Relaxed point defects in ZrGeTe4 (Cmc21)

Each is one defect in a periodic cell, named by the atoms that it adds and removes. Nearby atoms may have rearranged, and its site needn't be the most stable one. Unless it was free, the lattice is the bulk crystal's, which may come from another functional.

One interstitial Zr atom (Ge8Te32Zr9, charge +1, atomic moments summing to 0.6 μB), relaxed in r2SCAN+rVV10:
49
Lattice="6.0108 8.0971 0 4.0072 0 11.0777 10.0181 -8.0971 0" pbc="T T T"
Zr 3.997 2.42 0.057
Te 9.991 1.671 1.876
Ge 6.008 -3.723 1.963
Te 5.993 1.516 2.046
Te 13.969 1.575 2.012
Ge 8.034 4.384 2.031
Ge 10.035 -3.753 2.068
Te 1.956 1.515 2.055
Ge 4.006 4.308 2.174
Te 8.02 -2.013 2.442
Te 4.023 -1.986 2.471
Te 12.066 -2.021 2.464
Te 6.013 6.082 2.571
Te 12.104 3.664 4.637
Te 10.023 -4.477 4.659
Te 7.971 3.649 4.671
Te 14.034 -4.496 4.754
Te 10.078 -0.318 4.773
Te 6.046 -0.231 5.139
Te 14.019 -0.266 5.191
Te 8.021 7.845 5.16
Zr 11.995 -2.458 5.548
Zr 8.096 -2.381 5.504
Zr 10.055 5.73 5.492
Zr 15.988 -2.432 5.587
Zr 10.049 2.149 5.958
Ge 12.043 -4.406 7.641
Ge 8.236 -4.281 7.633
Te 6.079 -1.617 7.579
Te 13.988 -1.55 7.614
Te 8.029 6.51 7.581
Te 9.998 -1.973 7.691
Ge 5.952 3.71 7.668
Ge 10.077 4.105 7.859
Te 14.063 -6.186 8.022
Te 16.079 1.933 7.957
Te 8.033 2.009 8.044
Te 11.986 2.01 8.022
Te 12.02 -3.657 10.227
Te 16.024 -3.651 10.247
Te 13.96 4.447 10.216
Te 9.962 4.546 10.411
Te 13.982 0.251 10.589
Te 18.013 0.23 10.698
Te 6.026 0.26 10.67
Te 9.992 0.257 10.667
Zr 11.967 2.427 11.043
Zr 16.013 2.424 10.973
Zr 14.018 -5.702 11.058

One interstitial Zr atom (Ge8Te32Zr9, charge -1, atomic moments summing to 0.6 μB), loosely relaxed in r2SCAN+rVV10:
49
Lattice="6.0108 8.0971 0 4.0072 0 11.0777 10.0181 -8.0971 0" pbc="T T T"
Zr 4.028 2.392 0.004
Zr 12.015 2.419 0.012
Te 11.954 -6.447 1.985
Ge 10.003 -3.756 2.124
Ge 6.07 -3.718 2.146
Ge 14.02 -3.712 2.075
Te 9.996 1.568 2.081
Te 13.99 1.56 2.069
Te 6.07 1.809 2.079
Ge 7.969 4.392 2.151
Te 8.046 -1.969 2.549
Te 4.031 -1.917 2.509
Te 12.001 -2.008 2.573
Te 5.994 6.125 2.586
Zr 4.04 0.746 3.765
Te 9.982 -4.539 4.711
Te 14.023 -4.501 4.706
Te 8.07 3.67 4.74
Te 11.965 3.657 4.725
Te 6.167 -0.275 5.136
Te 7.908 7.844 5.118
Te 14 -0.363 5.262
Te 10.043 -0.318 5.289
Zr 7.993 -2.506 5.596
Zr 11.966 -2.529 5.598
Zr 16.092 -2.475 5.643
Zr 10.015 5.784 5.662
Te 9.986 -1.743 7.636
Te 14.001 -1.708 7.648
Ge 12.005 -4.502 7.651
Ge 6.042 3.646 7.687
Ge 14.04 3.635 7.675
Ge 10.057 3.736 7.715
Te 5.98 -1.942 7.792
Te 7.993 6.152 7.829
Te 13.998 -6.238 8.033
Te 12.055 1.911 8.049
Te 8.02 1.904 8.06
Te 16.04 1.853 8.053
Te 12.001 -3.654 10.229
Te 16.013 -3.662 10.256
Te 14.026 4.429 10.261
Te 10.023 4.472 10.296
Te 6.055 0.305 10.503
Te 10.049 0.306 10.489
Te 14.032 0.26 10.741
Te 18.036 0.251 10.702
Zr 14.006 -5.692 11.042
Zr 12.003 2.421 11.074

One interstitial Zr atom (Ge8Te32Zr9, charge -3, atomic moments summing to 0.6 μB), relaxed in r2SCAN+rVV10:
49
Lattice="6.0108 8.0971 0 4.0072 0 11.0777 10.0181 -8.0971 0" pbc="T T T"
Te 1.98 1.61 2.047
Te 5.982 1.864 2.04
Ge 14.012 -3.7 2.089
Ge 5.945 -3.646 2.114
Ge 10.076 -3.625 2.102
Te 14.01 1.637 2.059
Te 10.083 1.965 2.104
Ge 8.026 4.438 2.063
Te 12.052 -1.886 2.512
Te 8.035 -1.827 2.46
Te 5.976 6.152 2.546
Te 4.01 -1.88 2.557
Zr 8.053 0.84 3.685
Te 13.966 -4.471 4.676
Te 9.955 -4.363 4.673
Te 8.031 3.701 4.705
Te 12.095 3.767 4.716
Te 10.171 -0.151 5.123
Te 5.924 -0.131 5.124
Te 7.987 7.813 5.224
Te 14.053 -0.249 5.291
Zr 15.959 -2.456 5.568
Zr 12.006 -2.417 5.56
Zr 8.032 -2.225 5.624
Zr 10.098 5.718 5.614
Ge 12.024 -4.406 7.615
Te 13.982 -1.813 7.608
Ge 6.011 3.653 7.609
Ge 10.071 3.727 7.648
Te 8.005 6.463 7.617
Te 10.013 -1.957 7.749
Ge 14.068 3.794 7.669
Te 6.022 -1.921 7.812
Te 14.047 -6.18 8.033
Te 8.009 1.925 8.01
Te 12.034 1.969 8.04
Te 16.067 1.952 8.022
Te 12.002 -3.653 10.226
Te 16.025 -3.619 10.2
Te 10.009 4.486 10.235
Te 14.036 0.391 10.285
Te 14.024 4.503 10.268
Te 10.033 0.354 10.356
Te 6.009 0.315 10.66
Te 18.038 0.307 10.73
Zr 8.057 2.413 11.032
Zr 15.966 2.428 11.046
Zr 14.024 -5.611 11.063
Zr 12.042 2.406 11.07

One interstitial Ge atom (Ge9Te32Zr8, charge +2), relaxed in r2SCAN+rVV10:
49
Lattice="6.0108 8.0971 0 4.0072 0 11.0777 10.0181 -8.0971 0" pbc="T T T"
Zr 3.998 2.498 0.005
Ge 8.03 5.889 0.439
Te 1.936 1.585 1.967
Te 10.018 1.607 2.038
Ge 6.073 -3.723 2.082
Ge 10.017 -3.674 2.103
Ge 13.964 -3.716 2.134
Te 5.951 1.609 2.058
Te 14.01 1.618 2.051
Ge 8.006 4.119 2.359
Te 8.027 -1.934 2.494
Te 12.028 -1.932 2.521
Te 4.039 -2.015 2.56
Te 6.013 6.059 2.589
Te 10.043 -4.466 4.669
Te 14.035 -4.469 4.707
Te 12.025 3.625 4.667
Te 8.019 3.517 4.902
Te 6.008 -0.274 5.161
Te 10.021 -0.257 5.194
Te 14.051 -0.278 5.215
Te 8.03 7.795 5.236
Zr 8.045 -2.451 5.506
Zr 12.033 -2.438 5.543
Zr 16.046 -2.466 5.617
Zr 10.045 5.63 5.58
Ge 14.046 3.649 7.536
Ge 12.014 -4.355 7.644
Te 6.064 -1.586 7.563
Te 10.037 -1.587 7.587
Te 14.046 -1.585 7.626
Ge 10.085 3.674 7.593
Te 8.06 6.499 7.643
Ge 6.005 3.725 7.695
Te 14.004 -6.112 7.998
Te 12.042 1.912 8.002
Te 16.056 1.947 8.018
Te 8.028 1.974 8.041
Te 14.062 4.445 10.136
Te 11.963 -3.568 10.228
Te 9.962 4.483 10.163
Te 15.995 -3.578 10.255
Te 5.993 0.452 10.496
Te 10.002 0.308 10.701
Te 14.012 0.285 10.693
Te 18.045 0.277 10.718
Zr 13.952 -5.572 11.045
Zr 12.025 2.413 11.051
Zr 16.059 2.428 11.065

One interstitial Ge atom (Ge9Te32Zr8, charge +4), loosely relaxed in r2SCAN+rVV10:
49
Lattice="6.0108 8.0971 0 4.0072 0 11.0777 10.0181 -8.0971 0" pbc="T T T"
Zr 12.023 2.354 0.067
Te 6.009 1.512 1.989
Ge 8.058 4.265 2.023
Ge 10.081 -3.797 2.134
Te 2.043 1.514 2.106
Te 9.972 1.538 2.071
Te 14.063 1.497 2.081
Ge 6.238 -3.927 2.196
Ge 13.916 -3.903 2.229
Te 4.165 -2.094 2.331
Te 6.066 6.19 2.418
Te 8.095 -2.056 2.542
Te 12.07 -2.028 2.566
Ge 8.144 7.195 3.727
Te 10.026 -4.549 4.716
Te 12.018 3.477 4.741
Te 7.963 3.709 4.653
Te 14.07 -4.489 4.807
Te 5.921 -0.288 5.16
Te 9.941 -0.308 5.221
Te 13.868 -0.288 5.194
Zr 10.131 5.547 5.434
Zr 8.026 -2.505 5.522
Zr 12.016 -2.482 5.573
Zr 16.031 -2.356 5.578
Te 17.392 0.559 5.964
Te 8.152 6.475 7.51
Te 10 -1.666 7.605
Te 6.038 -1.637 7.552
Te 14.061 -1.531 7.64
Ge 10.001 3.642 7.627
Ge 13.871 3.662 7.555
Ge 6.048 3.765 7.699
Ge 12.079 -4.31 7.754
Te 7.978 1.925 7.97
Te 11.959 1.856 7.982
Te 14.073 -6.096 8.084
Te 16.005 2.038 8.097
Te 14.016 4.341 10.13
Te 10.018 4.47 10.201
Te 16.018 -3.628 10.313
Te 11.955 -3.657 10.354
Te 9.986 0.205 10.635
Te 13.996 0.196 10.738
Te 18.007 0.241 10.7
Te 6.018 0.289 10.71
Zr 8.096 2.43 11.015
Zr 12.003 2.352 11.005
Zr 14.03 -5.679 11.074

One interstitial Ge atom (Ge9Te32Zr8, charge -2), loosely relaxed in r2SCAN+rVV10:
49
Lattice="6.0108 8.0971 0 4.0072 0 11.0777 10.0181 -8.0971 0" pbc="T T T"
Zr 3.937 2.408 0.022
Zr 8.03 2.417 0.055
Zr 11.9 2.387 0.08
Ge 9.776 -2.003 0.602
Ge 5.933 -3.747 2.148
Te 5.945 1.603 2.089
Te 13.991 1.587 2.089
Ge 4.078 4.403 2.088
Te 11.989 -6.19 2.201
Te 9.968 1.855 2.234
Ge 8.025 4.363 2.158
Ge 10.285 -4.005 2.349
Te 3.985 -1.962 2.52
Te 6.052 6.201 2.519
Te 12.075 -1.958 2.585
Te 7.885 -1.852 2.619
Te 14.059 -4.43 4.678
Te 8 3.636 4.737
Te 12.073 3.649 4.719
Te 9.983 -4.496 4.905
Te 10.048 -0.239 5.247
Te 8.05 7.861 5.203
Te 6.048 -0.28 5.284
Te 14.047 -0.234 5.267
Zr 16.049 -2.402 5.541
Zr 10.039 5.643 5.543
Zr 8.021 -2.408 5.629
Zr 12.053 -2.444 5.583
Ge 12.048 -4.419 7.575
Te 5.967 -1.802 7.628
Te 14.04 -1.796 7.572
Ge 6.045 3.694 7.593
Ge 9.998 3.733 7.635
Te 8.047 6.541 7.614
Te 10.073 -1.555 7.662
Ge 14.026 3.743 7.705
Te 14.052 -6.161 8.012
Te 12.002 2.002 8.03
Te 8.024 1.948 8.054
Te 16.019 1.97 8.07
Te 11.977 -3.738 10.23
Te 16.007 -3.599 10.184
Te 14.013 0.411 10.204
Te 6.04 0.369 10.305
Te 9.982 4.435 10.262
Te 13.977 4.513 10.284
Te 18.006 0.277 10.743
Te 10.012 0.279 10.755
Zr 14.114 -5.762 11.075

One interstitial Ge atom (Ge9Te32Zr8, charge -4), loosely relaxed in r2SCAN+rVV10:
49
Lattice="6.0108 8.0971 0 4.0072 0 11.0777 10.0181 -8.0971 0" pbc="T T T"
Zr 10.028 -5.68 0.042
Zr 12.003 2.301 0.015
Zr 8.066 2.322 0.051
Zr 3.895 2.417 0.059
Ge 2.09 -0.442 1.975
Ge 13.926 -3.728 2.123
Te 14.037 1.499 2.065
Te 5.927 1.552 2.128
Te 9.98 1.645 2.141
Ge 6.144 -3.956 2.166
Ge 9.967 -3.663 2.16
Ge 8.048 4.186 2.236
Te 11.976 -5.931 2.268
Te 4.153 -2.221 2.638
Te 7.952 -1.97 2.57
Te 12.006 -1.926 2.572
Te 5.956 6.055 2.661
Te 10.007 -4.4 4.773
Te 14.08 -4.381 4.759
Te 7.949 3.557 4.828
Te 12.057 3.561 4.795
Te 8.093 7.766 4.929
Te 14.082 -0.245 5.182
Te 9.989 -0.237 5.256
Te 5.972 -0.299 5.357
Zr 7.993 -2.461 5.61
Zr 12.09 -2.388 5.618
Zr 16.055 -2.322 5.691
Zr 9.951 5.584 5.653
Te 5.978 -1.858 7.637
Ge 12.035 -4.4 7.663
Te 10.029 -1.587 7.662
Ge 9.99 3.643 7.717
Ge 14.057 3.647 7.698
Ge 6.048 3.782 7.74
Te 13.985 -1.938 7.764
Te 8.032 6.219 7.834
Te 16.047 1.883 8.03
Te 14.024 -6.133 8.066
Te 7.979 1.936 8.109
Te 12.06 1.899 8.072
Te 11.954 -3.708 10.293
Te 15.974 -3.586 10.328
Te 10.018 4.362 10.326
Te 14.001 4.43 10.308
Te 14.054 0.296 10.366
Te 5.957 0.358 10.35
Te 18.056 0.197 10.685
Te 9.972 0.233 10.788

One interstitial Ge atom (Ge9Te32Zr8, charge +1, atomic moments summing to 0.6 μB), relaxed in r2SCAN+rVV10:
49
Lattice="6.0108 8.0971 0 4.0072 0 11.0777 10.0181 -8.0971 0" pbc="T T T"
Zr 10.009 -5.652 0.006
Zr 3.949 2.442 0.032
Ge 7.976 6.02 0.393
Te 10.014 1.606 2.04
Ge 6.068 -3.716 2.076
Ge 10.033 -3.738 2.131
Te 1.957 1.633 2.062
Te 5.967 1.583 2.067
Te 13.996 1.581 2.065
Ge 13.955 -3.767 2.157
Ge 8.008 4.186 2.321
Te 4.035 -1.999 2.541
Te 8.043 -1.955 2.487
Te 12.025 -1.976 2.529
Te 6 6.066 2.587
Te 10.039 -4.482 4.705
Te 14.053 -4.463 4.738
Te 12.026 3.621 4.653
Te 8.023 3.536 4.877
Te 6.026 -0.263 5.171
Te 10.035 -0.262 5.185
Te 14.049 -0.276 5.22
Te 8.035 7.833 5.227
Zr 8.038 -2.45 5.501
Zr 12.029 -2.446 5.555
Zr 16.058 -2.447 5.619
Zr 10.047 5.641 5.552
Te 6.046 -1.676 7.531
Ge 14.044 3.671 7.545
Te 10.024 -1.578 7.59
Te 14.046 -1.582 7.634
Ge 10.063 3.699 7.581
Te 8.074 6.517 7.633
Ge 12.013 -4.348 7.657
Ge 6.01 3.739 7.703
Te 14.004 -6.1 8.007
Te 12.031 1.939 8.003
Te 8.021 1.982 8.029
Te 16.05 1.959 8.032
Te 14.042 4.466 10.148
Te 9.947 4.462 10.178
Te 11.998 -3.609 10.251
Te 15.991 -3.588 10.273
Te 6.024 0.451 10.268
Te 10.007 0.302 10.706
Te 14.012 0.296 10.695
Te 18.039 0.259 10.725
Zr 12.018 2.435 11.061
Zr 16.063 2.435 11.071

One interstitial Ge atom (Ge9Te32Zr8, charge +3, atomic moments summing to 0.6 μB), loosely relaxed in r2SCAN+rVV10:
49
Lattice="6.0108 8.0971 0 4.0072 0 11.0777 10.0181 -8.0971 0" pbc="T T T"
Zr 12.004 2.375 0.064
Te 5.99 1.548 2.001
Ge 8.048 4.297 2.033
Ge 10.045 -3.792 2.141
Te 14.037 1.476 2.07
Te 2.003 1.583 2.068
Te 9.955 1.56 2.085
Ge 6.224 -3.908 2.204
Ge 13.921 -3.853 2.184
Te 4.202 -2.087 2.382
Te 5.988 6.138 2.408
Te 8.08 -2.044 2.566
Te 12.031 -2.027 2.563
Ge 8.103 7.297 3.566
Te 7.99 3.711 4.649
Te 10.027 -4.559 4.728
Te 14.061 -4.504 4.77
Te 12.068 3.466 4.761
Te 5.939 -0.3 5.178
Te 9.965 -0.309 5.24
Te 13.875 -0.296 5.206
Zr 10.177 5.516 5.45
Zr 8.051 -2.505 5.561
Zr 12.027 -2.498 5.582
Zr 16.013 -2.388 5.561
Te 17.46 0.45 5.861
Te 8.173 6.418 7.479
Te 10.043 -1.653 7.631
Te 6.059 -1.633 7.576
Te 14.076 -1.564 7.638
Ge 10.036 3.629 7.623
Ge 13.957 3.684 7.644
Ge 12.064 -4.365 7.742
Ge 6.041 3.735 7.677
Te 7.998 1.922 7.962
Te 12.011 1.875 8.003
Te 14.068 -6.129 8.067
Te 16.01 2.007 8.141
Te 13.977 4.415 10.213
Te 9.988 4.472 10.191
Te 11.947 -3.647 10.336
Te 15.993 -3.637 10.29
Te 9.99 0.225 10.655
Te 17.989 0.24 10.687
Te 6.001 0.282 10.696
Te 13.986 0.214 10.759
Zr 8.067 2.427 11.009
Zr 12.004 2.388 11.022
Zr 13.994 -5.682 11.068

One interstitial Te atom (Ge8Te33Zr8, charge +2), loosely relaxed in r2SCAN+rVV10:
49
Lattice="6.0108 8.0971 0 4.0072 0 11.0777 10.0181 -8.0971 0" pbc="T T T"
Zr 12.111 2.539 0.16
Te 9.192 -0.534 0.736
Ge 10.294 -3.826 2.061
Te 6.016 1.492 2.055
Te 2.056 1.587 2.083
Te 14.148 1.597 2.121
Ge 4.08 4.326 2.137
Ge 8.016 4.28 2.143
Te 10.183 1.62 2.204
Ge 5.879 -3.727 2.273
Te 6.055 6.074 2.509
Te 3.956 -1.951 2.58
Te 12.111 -1.992 2.569
Te 8.106 -2.3 2.843
Te 13.903 -4.527 4.714
Te 7.941 3.601 4.749
Te 9.768 -4.378 4.804
Te 11.929 3.702 4.863
Te 13.945 -0.293 5.196
Te 7.9 7.835 5.2
Te 5.876 -0.203 5.257
Te 9.968 -0.198 5.312
Zr 15.978 -2.492 5.524
Zr 11.985 -2.443 5.545
Zr 9.899 5.696 5.617
Zr 7.895 -2.269 5.769
Te 15.872 2.085 7.375
Te 13.969 -1.772 7.532
Te 7.869 6.546 7.63
Ge 12.06 -4.322 7.708
Te 10.017 -1.553 7.692
Te 5.843 -1.48 7.718
Ge 5.961 3.693 7.651
Ge 9.89 3.783 7.715
Ge 13.831 3.851 7.736
Te 11.895 2.033 7.999
Te 13.96 -6.147 8.056
Te 7.959 1.967 8.055
Te 14.531 0.827 9.679
Te 12.009 -3.598 10.314
Te 16.002 -3.58 10.259
Te 10.059 4.423 10.322
Te 14.031 4.501 10.302
Te 9.855 0.249 10.682
Te 5.967 0.261 10.74
Te 18.026 0.324 10.772
Zr 14.073 -5.665 11.057
Zr 12.125 2.293 11.074
Zr 8.011 2.461 11.065

One interstitial Te atom (Ge8Te33Zr8, charge +4), loosely relaxed in r2SCAN+rVV10:
49
Lattice="6.0108 8.0971 0 4.0072 0 11.0777 10.0181 -8.0971 0" pbc="T T T"
Zr 9.942 -5.78 0.129
Zr 11.995 2.323 0.115
Ge 3.927 4.279 1.942
Te 2.003 1.473 2.044
Te 5.957 1.506 1.997
Ge 8.011 4.249 2.031
Ge 10.02 -3.771 2.121
Te 13.955 1.427 2.145
Te 9.918 1.48 2.076
Ge 6.059 -3.828 2.152
Te 4.058 -2.116 2.414
Te 12.012 -2.034 2.447
Te 5.971 5.965 2.42
Te 8.028 -2.036 2.552
Te 13.998 -4.519 4.594
Te 8.032 3.51 4.621
Te 10.035 -4.428 4.714
Te 12.135 3.465 4.704
Te 8.078 7.388 4.702
Te 5.967 -0.352 5.149
Te 10.038 -0.279 5.162
Te 14.124 -0.298 5.176
Zr 15.994 -2.599 5.461
Zr 12.041 -2.385 5.505
Zr 10.15 5.419 5.458
Zr 8.001 -2.469 5.561
Te 12.134 -6.414 6.28
Te 8.078 6.319 7.432
Te 5.972 -1.653 7.582
Te 9.984 -1.574 7.605
Te 14.12 -1.643 7.584
Ge 10.063 3.548 7.613
Ge 6.292 3.699 7.553
Ge 13.868 3.716 7.634
Ge 11.962 -3.992 7.879
Te 8.057 1.799 7.956
Te 12.053 1.814 8.012
Te 15.95 2.057 8.189
Te 14.147 -5.953 8.258
Te 15.943 -3.799 10.172
Te 14.004 4.342 10.222
Te 9.94 4.384 10.17
Te 11.944 -3.649 10.507
Te 9.99 0.14 10.679
Te 5.946 0.154 10.716
Te 14.004 0.163 10.735
Te 17.996 0.177 10.764
Zr 8.014 2.293 10.987
Zr 11.984 2.323 11.026

One interstitial Te atom (Ge8Te33Zr8, charge -2), loosely relaxed in r2SCAN+rVV10:
49
Lattice="6.0108 8.0971 0 4.0072 0 11.0777 10.0181 -8.0971 0" pbc="T T T"
Zr 4.019 2.437 0.018
Ge 6.138 -3.75 2.035
Te 5.97 1.511 2.022
Te 13.977 1.51 2.003
Te 9.99 1.66 1.975
Ge 10.061 -3.735 2.104
Ge 14.018 -3.737 2.142
Te 1.986 1.537 2.066
Ge 7.918 4.343 2.124
Te 12.038 -1.957 2.535
Te 8.104 -1.941 2.46
Te 5.966 6.158 2.569
Te 4.026 -2.156 2.667
Te 12.893 3.362 4.444
Te 7.371 3.456 4.631
Te 10.17 -4.518 4.684
Te 13.909 -4.43 4.739
Te 10.078 -0.406 4.782
Te 10.164 2.923 4.902
Te 6.011 -0.381 5.175
Te 7.99 7.818 5.198
Te 14.006 -0.216 5.297
Zr 8.238 -2.385 5.555
Zr 11.965 -2.388 5.604
Zr 15.929 -2.381 5.612
Zr 9.959 5.67 5.651
Te 6.091 -1.654 7.599
Te 7.958 6.516 7.639
Ge 12.006 -4.383 7.668
Te 13.963 -1.6 7.664
Ge 5.976 3.736 7.698
Ge 14.114 3.778 7.693
Te 10.035 -1.918 7.762
Ge 9.995 3.774 7.755
Te 14.083 -6.173 8.029
Te 8.01 1.999 8.045
Te 16.034 1.957 8.009
Te 11.957 2.009 8.06
Te 12.019 -3.668 10.245
Te 15.992 -3.617 10.292
Te 13.995 4.488 10.281
Te 9.957 4.535 10.36
Te 18.044 0.249 10.599
Te 10.014 0.308 10.557
Te 13.982 0.305 10.572
Te 6.027 0.262 10.701
Zr 15.999 2.397 11.043
Zr 14.025 -5.699 11.072
Zr 11.985 2.439 11.075

One interstitial Te atom (Ge8Te33Zr8, charge -4), loosely relaxed in r2SCAN+rVV10:
49
Lattice="6.0108 8.0971 0 4.0072 0 11.0777 10.0181 -8.0971 0" pbc="T T T"
Zr 10.078 -5.721 0.02
Zr 3.951 2.416 0.034
Zr 12.003 2.421 0.012
Zr 7.961 2.487 0.025
Te 13.987 1.513 2.032
Te 5.953 1.604 2.036
Te 9.983 1.697 2.016
Te 11.986 -6.403 2.121
Ge 6.158 -3.695 2.059
Ge 7.923 4.406 2.132
Ge 10.075 -3.753 2.157
Ge 13.982 -3.74 2.158
Te 8.096 -1.888 2.55
Te 12.026 -1.949 2.575
Te 5.959 6.198 2.57
Te 4.04 -2.087 2.669
Te 12.959 3.373 4.459
Te 10.153 -4.466 4.746
Te 7.423 3.534 4.661
Te 13.916 -4.369 4.777
Te 10.041 -0.37 4.831
Te 10.235 2.986 4.923
Te 6.064 -0.373 5.011
Te 7.985 7.9 5.21
Te 13.983 -0.179 5.326
Zr 15.938 -2.33 5.621
Zr 9.991 5.754 5.645
Zr 8.127 -2.302 5.651
Zr 11.933 -2.347 5.65
Te 7.96 6.566 7.642
Ge 11.997 -4.344 7.693
Te 5.961 -1.958 7.68
Te 13.962 -1.574 7.69
Ge 5.977 3.756 7.704
Ge 14.084 3.827 7.74
Te 10.001 -1.841 7.838
Ge 9.996 3.809 7.771
Te 14.059 -6.135 8.029
Te 7.969 1.976 8.057
Te 16.034 2.003 8.052
Te 11.967 2.053 8.088
Te 12.039 -3.66 10.289
Te 15.977 -3.571 10.289
Te 6.061 0.369 10.349
Te 14.015 4.5 10.335
Te 9.935 4.518 10.388
Te 13.981 0.339 10.609
Te 18.06 0.262 10.622
Te 10.01 0.302 10.65

One interstitial Te atom (Ge8Te33Zr8, charge -1, atomic moments summing to 0.6 μB), loosely relaxed in r2SCAN+rVV10:
49
Lattice="6.0108 8.0971 0 4.0072 0 11.0777 10.0181 -8.0971 0" pbc="T T T"
Zr 4.001 2.448 0.013
Zr 7.999 2.442 0.009
Te 5.983 1.511 2.034
Te 13.987 1.5 1.99
Te 10.004 1.602 2.02
Ge 6.132 -3.761 2.05
Ge 10.062 -3.741 2.098
Ge 14.025 -3.728 2.138
Te 1.978 1.547 2.051
Ge 7.927 4.355 2.122
Te 8.101 -1.955 2.472
Te 12.045 -1.967 2.516
Te 5.971 6.167 2.556
Te 4.031 -2.149 2.665
Te 12.888 3.32 4.442
Te 7.372 3.454 4.617
Te 10.174 -4.529 4.678
Te 13.94 -4.465 4.725
Te 10.154 2.94 4.905
Te 10.052 -0.414 4.964
Te 6.017 -0.379 5.176
Te 7.988 7.829 5.197
Te 13.999 -0.23 5.283
Zr 8.183 -2.438 5.558
Zr 12.014 -2.441 5.574
Zr 15.938 -2.378 5.601
Zr 9.96 5.689 5.645
Te 6.087 -1.654 7.602
Te 13.967 -1.619 7.649
Te 7.953 6.525 7.633
Ge 12.02 -4.402 7.654
Te 10.059 -1.743 7.678
Ge 5.978 3.746 7.691
Ge 14.078 3.756 7.703
Ge 9.986 3.796 7.761
Te 14.067 -6.164 8.013
Te 8.01 2.004 8.046
Te 16.021 1.954 8.008
Te 11.973 2.032 8.053
Te 12.005 -3.653 10.229
Te 15.981 -3.608 10.28
Te 14.008 4.502 10.284
Te 9.965 4.525 10.368
Te 9.992 0.292 10.632
Te 13.983 0.309 10.576
Te 18.046 0.253 10.58
Te 6.019 0.263 10.692
Zr 16.013 2.389 11.048
Zr 14.016 -5.69 11.057

One interstitial Te atom (Ge8Te33Zr8, charge -3, atomic moments summing to 0.6 μB), loosely relaxed in r2SCAN+rVV10:
49
Lattice="6.0108 8.0971 0 4.0072 0 11.0777 10.0181 -8.0971 0" pbc="T T T"
Zr 10.087 -5.725 0.017
Zr 3.933 2.415 0.049
Zr 12.018 2.415 0.002
Zr 7.975 2.49 0.04
Te 13.996 1.502 2.013
Ge 10.088 -3.768 2.147
Ge 6.147 -3.717 2.071
Te 5.976 1.584 2.064
Te 9.999 1.647 2.05
Ge 7.924 4.418 2.137
Te 11.997 -6.378 2.154
Ge 14.002 -3.735 2.17
Te 8.097 -1.923 2.522
Te 12.037 -1.962 2.557
Te 5.969 6.218 2.569
Te 4.042 -2.087 2.669
Te 12.946 3.333 4.447
Te 10.153 -4.476 4.737
Te 7.414 3.532 4.653
Te 13.942 -4.394 4.776
Te 10.215 3.004 4.923
Te 10.019 -0.376 4.984
Te 6.049 -0.348 5.096
Te 7.985 7.917 5.203
Te 13.979 -0.194 5.317
Zr 8.09 -2.364 5.622
Zr 11.977 -2.394 5.623
Zr 15.95 -2.319 5.62
Zr 9.975 5.763 5.637
Te 5.965 -1.918 7.646
Te 7.963 6.582 7.636
Ge 12.006 -4.369 7.673
Te 10.014 -1.688 7.733
Te 13.962 -1.586 7.683
Ge 5.977 3.782 7.718
Ge 14.059 3.792 7.73
Ge 9.972 3.818 7.768
Te 14.058 -6.128 8.026
Te 16.019 1.987 8.042
Te 7.966 1.995 8.08
Te 11.97 2.066 8.088
Te 12.032 -3.658 10.27
Te 15.974 -3.554 10.296
Te 6.048 0.377 10.312
Te 14.016 4.515 10.32
Te 9.94 4.509 10.395
Te 13.981 0.348 10.606
Te 18.059 0.271 10.591
Te 9.993 0.297 10.704

Zr in place of one Ge atom (Ge7Te32Zr9, charge +2), relaxed in r2SCAN+rVV10:
48
Lattice="6.0108 8.0971 0 4.0072 0 11.0777 10.0181 -8.0971 0" pbc="T T T"
Zr 4.036 2.483 0.008
Zr 7.991 2.474 0.015
Zr 11.961 2.482 0.001
Te 11.917 -6.358 2.009
Te 14.11 1.816 2.01
Ge 5.928 -3.719 2.134
Zr 10.049 -3.676 2.123
Te 5.954 1.619 2.08
Te 9.992 1.6 2.071
Ge 4.093 4.422 2.104
Ge 8.007 4.38 2.162
Te 7.945 -1.908 2.49
Te 12.137 -1.855 2.502
Te 6.066 6.181 2.539
Te 3.983 -1.944 2.57
Te 14.045 -4.451 4.657
Te 8.008 3.601 4.75
Te 12.026 3.609 4.701
Te 10.057 -4.571 4.755
Te 6.055 -0.323 5.239
Te 10.024 -0.298 5.225
Te 14.012 -0.285 5.197
Te 8.01 7.805 5.229
Zr 12.052 -2.467 5.525
Zr 8.028 -2.492 5.55
Zr 16.047 -2.454 5.56
Zr 10.023 5.625 5.58
Ge 12.038 -4.463 7.638
Te 6.039 -1.656 7.641
Te 10.055 -1.66 7.597
Te 14.049 -1.593 7.599
Te 8.038 6.493 7.641
Ge 6.004 3.642 7.68
Ge 10.025 3.706 7.677
Ge 14.022 3.688 7.674
Te 14.037 -6.286 7.815
Te 8.025 1.941 8.078
Te 12.009 1.944 8.051
Te 16.019 1.924 8.072
Te 12.037 -3.636 10.244
Te 9.97 4.531 10.248
Te 13.983 4.518 10.246
Te 15.912 -3.602 10.33
Zr 14.038 -5.799 10.667
Te 6.055 0.262 10.729
Te 10.017 0.308 10.736
Te 13.983 0.318 10.712
Te 17.958 0.287 10.764
